Relaxed structures: P4/mbm Hf3Ge2(110) on Pnma GeS(001)

1 cell of Hf3Ge2(110) on 1 of GeS(001), with [001] along [010]; the film is strained by +4.9% and −2.2% in the plane and −0.7% along its normal. The learned potential PET-MAD placed the film on the substrate, for up to three pairs of terminations. DFT then relaxed up to 6 Å on each side of the interface, with the rest of the substrate held and the rest of the film rigid, and the same atoms of each slab alone.

The interface (32 Ge, 18 Hf and 20 S atoms), relaxed in r2SCAN+rVV10:
70
Lattice="3.6021 0 0 0 10.5188 0 0 0 50.4" pbc="T T F"
Ge 2.708 0.469 6.822
S 0.908 1.477 8.092
S 2.705 8.924 8.105
Ge 0.899 3.919 8.58
Ge 0.903 9.251 9.701
S 2.7 3.632 10.158
S 0.902 6.888 10.283
Ge 2.708 1.262 10.888
Ge 2.705 6.58 11.876
S 0.909 1.608 12.475
S 2.702 8.924 12.583
Ge 0.9 3.96 13.132
Ge 0.9 9.219 14.178
S 2.702 3.664 14.727
S 0.9 6.854 14.788
Ge 2.702 1.299 15.337
Ge 2.702 6.559 16.383
S 0.9 1.595 16.932
S 2.702 8.924 16.993
Ge 0.9 3.96 17.541
Ge 0.9 9.219 18.588
S 2.702 3.664 19.137
S 0.9 6.854 19.197
Ge 2.702 1.299 19.746
Ge 2.702 6.559 20.792
S 0.9 1.595 21.341
S 2.702 8.924 21.402
Ge 0.9 3.96 21.951
Ge 0.9 9.219 22.997
S 0.695 6.873 23.49
S 2.759 3.651 23.565
Ge 3.033 1.409 24.467
Ge 2.472 6.288 25.028
S 1.352 1.737 26.087
S 2.384 8.552 26.126
S 0.606 5.655 27.253
Ge 0.614 7.961 27.586
Ge 2.891 2.551 27.872
S 3.494 0.524 29.26
Ge 3.537 5.636 29.432
Ge 1.723 3.727 29.903
Hf 3.594 8.711 30.242
Hf 1.736 1.084 31.01
Hf 1.788 6.373 31.244
Hf 3.559 3.778 32.007
Ge 1.768 9.039 32.237
Hf 3.546 0.271 33.591
Ge 1.754 2.34 33.605
Hf 3.559 7.258 33.63
Ge 1.757 5.15 33.669
Ge 1.75 9.029 34.932
Hf 3.553 3.752 35.288
Hf 1.754 1.126 36.125
Hf 1.749 6.38 36.127
Hf 3.553 9.013 36.963
Ge 1.752 3.755 37.304
Hf 3.554 1.996 38.615
Hf 3.551 5.511 38.615
Ge 1.75 7.606 38.612
Ge 1.754 10.422 38.615
Ge 1.752 3.754 39.958
Hf 3.551 9.015 40.301
Hf 1.748 1.124 41.07
Hf 1.749 6.382 41.069
Hf 3.55 3.753 42.044
Ge 1.749 9.014 42.452
Hf 3.55 0.417 43.386
Hf 3.547 7.093 43.382
Ge 1.748 2.364 43.608
Ge 1.749 5.144 43.612

The slab of Pnma GeS(001) alone (20 Ge and 20 S atoms), relaxed in r2SCAN+rVV10:
40
Lattice="3.6021 0 0 0 10.5188 0 0 0 35.84" pbc="T T F"
Ge 2.708 0.469 6.679
S 0.908 1.477 7.949
S 2.705 8.924 7.963
Ge 0.899 3.919 8.437
Ge 0.903 9.251 9.558
S 2.7 3.632 10.016
S 0.902 6.888 10.141
Ge 2.708 1.262 10.745
Ge 2.705 6.58 11.733
S 0.909 1.608 12.332
S 2.702 8.924 12.441
Ge 0.9 3.96 12.989
Ge 0.9 9.219 14.036
S 2.702 3.664 14.584
S 0.9 6.854 14.645
Ge 2.702 1.299 15.194
Ge 2.702 6.559 16.24
S 0.9 1.595 16.789
S 2.702 8.924 16.85
Ge 0.9 3.96 17.398
Ge 0.9 9.219 18.445
S 2.702 3.664 18.994
S 0.9 6.854 19.054
Ge 2.702 1.299 19.603
Ge 2.702 6.559 20.65
S 0.9 1.595 21.198
S 2.702 8.924 21.259
Ge 0.9 3.96 21.808
Ge 0.9 9.219 22.854
S 2.702 3.669 23.405
S 0.903 6.861 23.496
Ge 2.702 1.322 24.108
Ge 2.704 6.502 25.074
S 0.9 1.625 25.707
S 2.702 8.904 25.766
Ge 0.901 3.994 26.259
Ge 0.9 9.165 27.349
S 0.901 6.717 27.789
S 2.702 3.673 27.867
Ge 2.702 5.759 29.088

The strained slab of P4/mbm Hf3Ge2(110) alone (12 Ge and 18 Hf atoms), relaxed in r2SCAN+rVV10:
30
Lattice="3.6021 0 0 0 10.5188 0 0 0 26.88" pbc="T T F"
Ge 1.731 3.732 6.565
Hf 3.532 8.993 7.006
Hf 1.731 1.106 7.728
Hf 1.73 6.356 7.728
Hf 3.532 3.732 8.636
Ge 1.731 8.991 8.954
Hf 3.532 0.248 10.253
Ge 1.731 2.305 10.253
Ge 1.73 5.158 10.254
Hf 3.531 7.215 10.253
Ge 1.731 8.991 11.574
Hf 3.532 3.731 11.921
Hf 1.733 1.105 12.759
Hf 1.728 6.359 12.76
Hf 3.532 8.992 13.596
Ge 1.731 3.733 13.937
Hf 3.533 1.975 15.248
Hf 3.53 5.489 15.249
Ge 1.729 7.584 15.246
Ge 1.732 10.4 15.248
Ge 1.731 3.732 16.591
Hf 3.53 8.993 16.935
Hf 1.727 1.103 17.703
Hf 1.728 6.36 17.703
Hf 3.53 3.731 18.678
Ge 1.728 8.993 19.086
Hf 3.529 0.395 20.02
Hf 3.526 7.071 20.015
Ge 1.727 2.343 20.241
Ge 1.728 5.123 20.245

The interface (32 Ge, 18 Hf and 20 S atoms), relaxed in r2SCAN+rVV10:
70
Lattice="3.6021 0 0 0 10.5188 0 0 0 51.2" pbc="T T F"
Ge 2.708 0.469 6.544
S 0.908 1.477 7.814
S 2.705 8.924 7.828
Ge 0.899 3.919 8.302
Ge 0.903 9.251 9.423
S 2.7 3.632 9.88
S 0.902 6.888 10.006
Ge 2.708 1.262 10.61
Ge 2.705 6.58 11.598
S 0.909 1.608 12.197
S 2.702 8.924 12.305
Ge 0.9 3.96 12.854
Ge 0.9 9.219 13.901
S 2.702 3.664 14.449
S 0.9 6.854 14.51
Ge 2.702 1.299 15.059
Ge 2.702 6.559 16.105
S 0.9 1.595 16.654
S 2.702 8.924 16.715
Ge 0.9 3.96 17.263
Ge 0.9 9.219 18.31
S 2.702 3.664 18.859
S 0.9 6.854 18.919
Ge 2.702 1.299 19.468
Ge 2.702 6.559 20.515
S 0.9 1.595 21.063
S 2.702 8.924 21.124
Ge 0.9 3.96 21.673
Ge 0.9 9.219 22.719
S 2.702 3.648 23.273
S 0.904 6.841 23.403
Ge 2.706 1.258 23.754
Ge 2.705 6.667 25.009
S 0.906 1.596 25.337
S 2.707 9.092 25.375
Ge 0.906 10.076 26.673
Ge 2.712 4.029 27.45
S 2.71 1.823 28.167
S 0.911 7.169 28.761
Ge 2.712 8.429 29.641
Hf 0.91 2.554 29.86
Ge 2.712 4.704 29.88
Ge 2.711 1.023 31.241
Hf 0.91 6.408 31.216
Hf 2.711 3.651 32.315
Hf 2.711 8.974 32.279
Hf 0.91 1.109 33.202
Ge 2.711 6.334 33.369
Ge 2.711 2.517 34.828
Hf 0.91 4.619 34.76
Hf 0.911 8.094 34.761
Ge 2.712 10.184 34.811
Ge 2.711 6.348 36.115
Hf 0.911 1.087 36.454
Hf 2.709 3.715 37.293
Hf 2.714 8.98 37.291
Hf 0.91 6.348 38.129
Ge 2.712 1.089 38.47
Hf 0.91 2.82 39.744
Ge 2.711 4.95 39.743
Ge 2.712 7.773 39.795
Hf 0.911 9.847 39.814
Ge 2.711 1.073 41.122
Hf 0.909 6.353 41.428
Hf 2.711 3.731 42.159
Hf 2.707 8.98 42.346
Hf 0.908 1.232 43.133
Ge 2.709 6.343 43.472
Hf 0.907 4.565 44.47
Ge 2.71 2.574 44.679

The strained slab of P4/mbm Hf3Ge2(110) alone (12 Ge and 18 Hf atoms), relaxed in r2SCAN+rVV10:
30
Lattice="3.6021 0 0 0 10.5188 0 0 0 28" pbc="T T F"
Ge 2.715 4.863 6.55
Hf 0.914 2.888 6.782
Ge 2.715 1.065 7.747
Hf 0.914 6.18 8.158
Hf 2.715 8.931 8.949
Hf 2.715 3.699 9.114
Hf 0.914 1.067 9.812
Ge 2.715 6.338 10.18
Ge 2.715 2.453 11.522
Hf 0.914 4.564 11.544
Hf 0.915 8.116 11.482
Ge 2.716 10.183 11.481
Ge 2.715 6.331 12.823
Hf 0.915 1.071 13.161
Hf 2.713 3.698 14
Hf 2.718 8.963 13.999
Hf 0.915 6.331 14.836
Ge 2.716 1.073 15.177
Hf 0.914 2.803 16.451
Ge 2.715 4.933 16.45
Ge 2.716 7.757 16.502
Hf 0.915 9.831 16.522
Ge 2.715 1.056 17.829
Hf 0.913 6.336 18.135
Hf 2.715 3.714 18.866
Hf 2.711 8.963 19.053
Hf 0.912 1.216 19.841
Ge 2.713 6.327 20.18
Hf 0.912 4.548 21.177
Ge 2.714 2.558 21.386

The interface (32 Ge, 18 Hf and 20 S atoms), relaxed in r2SCAN+rVV10:
70
Lattice="3.6021 0 0 0 10.5188 0 0 0 50.4" pbc="T T F"
Ge 2.708 0.469 6.507
S 0.908 1.477 7.776
S 2.705 8.924 7.79
Ge 0.899 3.919 8.265
Ge 0.903 9.251 9.386
S 2.7 3.632 9.843
S 0.902 6.888 9.968
Ge 2.708 1.262 10.573
Ge 2.705 6.58 11.561
S 0.909 1.608 12.159
S 2.702 8.924 12.268
Ge 0.9 3.96 12.817
Ge 0.9 9.219 13.863
S 2.702 3.664 14.412
S 0.9 6.854 14.473
Ge 2.702 1.299 15.021
Ge 2.702 6.559 16.068
S 0.9 1.595 16.617
S 2.702 8.924 16.677
Ge 0.9 3.96 17.226
Ge 0.9 9.219 18.273
S 2.702 3.664 18.821
S 0.9 6.854 18.882
Ge 2.702 1.299 19.431
Ge 2.702 6.559 20.477
S 0.9 1.595 21.026
S 2.702 8.924 21.087
Ge 0.9 3.96 21.635
Ge 0.9 9.219 22.682
S 2.701 3.658 23.236
S 0.898 6.873 23.437
Ge 2.7 1.269 23.61
Ge 2.7 6.69 25.073
S 0.898 1.504 25.214
S 2.699 9.103 25.41
Ge 0.896 3.522 26.717
Ge 0.898 9.973 26.791
S 2.697 2.43 27.856
S 0.893 7.433 28.255
Ge 0.894 5.311 28.911
Hf 2.694 3.674 30.202
Hf 2.694 7.512 30.202
Ge 0.892 9.604 30.346
Ge 0.893 1.682 30.432
Ge 0.893 5.642 31.514
Hf 2.694 0.365 32
Hf 0.892 3.013 32.826
Hf 0.893 8.268 32.766
Hf 2.694 5.634 33.579
Ge 0.893 0.376 33.997
Hf 2.692 2.137 35.278
Ge 0.891 4.232 35.275
Ge 0.894 7.048 35.278
Hf 2.695 9.141 35.278
Ge 0.892 0.38 36.589
Hf 2.694 5.638 36.927
Hf 0.895 3.012 37.765
Hf 0.89 8.266 37.766
Hf 2.694 0.38 38.603
Ge 0.893 5.64 38.945
Ge 0.893 1.821 40.24
Ge 0.892 9.461 40.24
Hf 2.694 3.88 40.259
Hf 2.693 7.403 40.257
Ge 0.891 5.64 41.549
Hf 2.692 0.381 41.829
Hf 0.891 3.009 42.806
Hf 0.892 8.267 42.804
Hf 2.69 5.641 43.474
Ge 0.889 0.381 43.89

The strained slab of P4/mbm Hf3Ge2(110) alone (12 Ge and 18 Hf atoms), relaxed in r2SCAN+rVV10:
30
Lattice="3.6021 0 0 0 10.5188 0 0 0 26.88" pbc="T T F"
Ge 0.891 1.772 6.587
Ge 0.891 9.451 6.588
Hf 2.692 3.706 6.861
Hf 2.692 7.517 6.861
Ge 0.891 5.611 7.774
Hf 2.692 0.352 8.172
Hf 0.891 2.961 9.175
Hf 0.892 8.261 9.176
Hf 2.693 5.612 9.926
Ge 0.891 0.352 10.265
Hf 2.691 2.109 11.634
Ge 0.89 4.204 11.631
Ge 0.894 7.02 11.633
Hf 2.694 9.113 11.633
Ge 0.892 0.352 12.944
Hf 2.693 5.61 13.283
Hf 0.894 2.984 14.12
Hf 0.889 8.238 14.122
Hf 2.693 0.352 14.958
Ge 0.892 5.612 15.301
Ge 0.892 1.792 16.596
Hf 2.694 3.851 16.614
Hf 2.692 7.375 16.613
Ge 0.891 9.432 16.596
Ge 0.89 5.611 17.905
Hf 2.691 0.353 18.185
Hf 0.891 2.981 19.161
Hf 0.891 8.239 19.16
Hf 2.689 5.613 19.83
Ge 0.888 0.353 20.246
